Relaxed structures from a DFT study of an adlayer of CN on Co(0001)

They can include metastable forms and reference structures, such as a clean host or a free molecule. Learned potentials proposed many of the starting structures, and made any amorphous part.

A slab (C10Co64N10, net moment 98.6 μB), relaxed in rev-vdW-DF2 with the first 32 atoms held:
84
Lattice="9.913 0 0 -4.9565 8.5849 0 0 0 22.5" pbc="T T F"
Co 0 1.431 6
Co 2.478 1.431 6
Co 4.957 1.431 6
Co 7.435 1.431 6
Co -1.239 3.577 6
Co 1.239 3.577 6
Co 3.717 3.577 6
Co 6.196 3.577 6
Co -2.478 5.723 6
Co 0 5.723 6
Co 2.478 5.723 6
Co 4.957 5.723 6
Co -3.717 7.87 6
Co -1.239 7.87 6
Co 1.239 7.87 6
Co 3.717 7.87 6
Co 1.239 0.715 8.001
Co 3.717 0.715 8.001
Co 6.196 0.715 8.001
Co 8.674 0.715 8.001
Co 0 2.862 8.001
Co 2.478 2.862 8.001
Co 4.957 2.862 8.001
Co 7.435 2.862 8.001
Co -1.239 5.008 8.001
Co 1.239 5.008 8.001
Co 3.717 5.008 8.001
Co 6.196 5.008 8.001
Co -2.478 7.154 8.001
Co 0 7.154 8.001
Co 2.478 7.154 8.001
Co 4.957 7.154 8.001
Co 2.445 1.43 9.998
Co 4.955 1.433 9.976
Co 7.427 1.414 10.037
Co -1.219 3.592 9.985
Co 1.264 3.588 10.038
Co 3.711 3.585 9.997
Co 6.189 3.598 9.973
Co -2.448 5.68 10.024
Co 2.469 5.734 10.031
Co 4.967 5.751 10.013
Co -1.224 7.827 9.972
Co -3.72 7.902 10.044
Co 3.71 7.88 10.043
Co 0.014 1.411 10.091
Co -0.004 5.68 10.07
Co 1.228 7.855 10.061
Co 7.461 2.97 11.846
Co 3.636 0.654 11.855
Co -0.013 2.919 11.929
Co 4.961 2.978 11.946
Co 3.749 5.049 11.912
Co -2.501 7.095 11.88
Co 6.177 0.707 12.009
Co 2.518 2.788 12.013
Co 6.178 5.03 12.025
Co 2.471 7.193 12.048
Co -0.014 7.045 12.056
Co 5.002 7.241 12.076
Co 8.642 0.744 12.158
Co 1.315 5 12.245
N 4.932 1.545 13.137
C 0.15 0.031 13.339
N -1.319 2.304 13.323
C -0.134 5.455 13.31
N -1.238 7.783 13.337
C 1.322 3.524 13.398
C 6.109 6.456 13.383
C 3.776 1.958 13.468
C 5.493 3.963 13.492
C 2.671 5.781 13.463
C 2.163 8.389 13.554
C 8.065 3.045 14.121
N -0.936 5.264 14.172
C -1.767 8.473 14.173
N 0.701 0.543 14.265
Co 2.31 1.433 14.436
N 1.456 3.098 14.531
Co -2.598 4.616 14.54
N 3.179 5.702 14.537
N -3.418 6.316 14.531
N 6.993 0.031 14.709
N 5.558 3.851 14.7

A slab (C10Co64N10, net moment 101.7 μB), relaxed in rev-vdW-DF2 with the first 32 atoms held:
84
Lattice="9.913 0 0 -4.9565 8.5849 0 0 0 22.5" pbc="T T F"
Co 0 1.431 6
Co 2.478 1.431 6
Co 4.957 1.431 6
Co 7.435 1.431 6
Co -1.239 3.577 6
Co 1.239 3.577 6
Co 3.717 3.577 6
Co 6.196 3.577 6
Co -2.478 5.723 6
Co 0 5.723 6
Co 2.478 5.723 6
Co 4.957 5.723 6
Co -3.717 7.87 6
Co -1.239 7.87 6
Co 1.239 7.87 6
Co 3.717 7.87 6
Co 1.239 0.715 8.001
Co 3.717 0.715 8.001
Co 6.196 0.715 8.001
Co 8.674 0.715 8.001
Co 0 2.862 8.001
Co 2.478 2.862 8.001
Co 4.957 2.862 8.001
Co 7.435 2.862 8.001
Co -1.239 5.008 8.001
Co 1.239 5.008 8.001
Co 3.717 5.008 8.001
Co 6.196 5.008 8.001
Co -2.478 7.154 8.001
Co 0 7.154 8.001
Co 2.478 7.154 8.001
Co 4.957 7.154 8.001
Co 0.021 1.424 10.017
Co 4.932 1.42 10.026
Co 7.436 1.442 9.957
Co -1.237 3.579 9.983
Co 1.26 3.59 10.029
Co 3.701 3.585 10.034
Co 6.197 3.573 9.984
Co -2.473 5.733 9.993
Co 0.015 5.707 9.998
Co 4.95 5.704 10.004
Co -1.242 7.896 10.046
Co 1.259 7.86 10.032
Co 3.698 7.854 10.032
Co 2.474 1.432 10.075
Co 2.482 5.748 10.128
Co -3.719 7.893 10.058
Co 6.234 0.782 11.925
Co 8.635 0.752 11.906
Co -0.007 2.878 11.896
Co 4.974 2.869 11.9
Co -2.477 7.135 11.944
Co -0.024 7.083 11.929
Co 4.952 7.08 11.937
Co 7.437 2.889 11.958
Co -1.265 4.986 11.963
Co 6.238 4.98 11.956
Co 2.48 2.831 12.101
Co 1.236 4.978 12.075
Co 3.729 4.965 12.097
Co 3.737 0.688 12.205
Co 1.254 0.708 12.317
Co 2.52 7.135 12.464
C 9.818 0.007 13.289
C 1.12 7.937 13.33
C 7.43 1.702 13.429
C 7.466 4.233 13.392
C -0.264 5.649 13.432
C 5.181 5.62 13.417
N 5.073 0.027 13.502
C 1.207 2.539 13.468
C 3.73 2.701 13.472
C 2.489 5.507 13.582
C -2.617 8.378 13.589
N 3.912 7.945 13.69
N 0.54 2.653 14.45
N 4.459 2.693 14.411
N 7.447 1.455 14.588
N 7.447 4.262 14.583
N -0.175 5.826 14.603
N 5.193 5.78 14.595
N -2.437 7.81 14.616
N 2.449 5.116 14.704
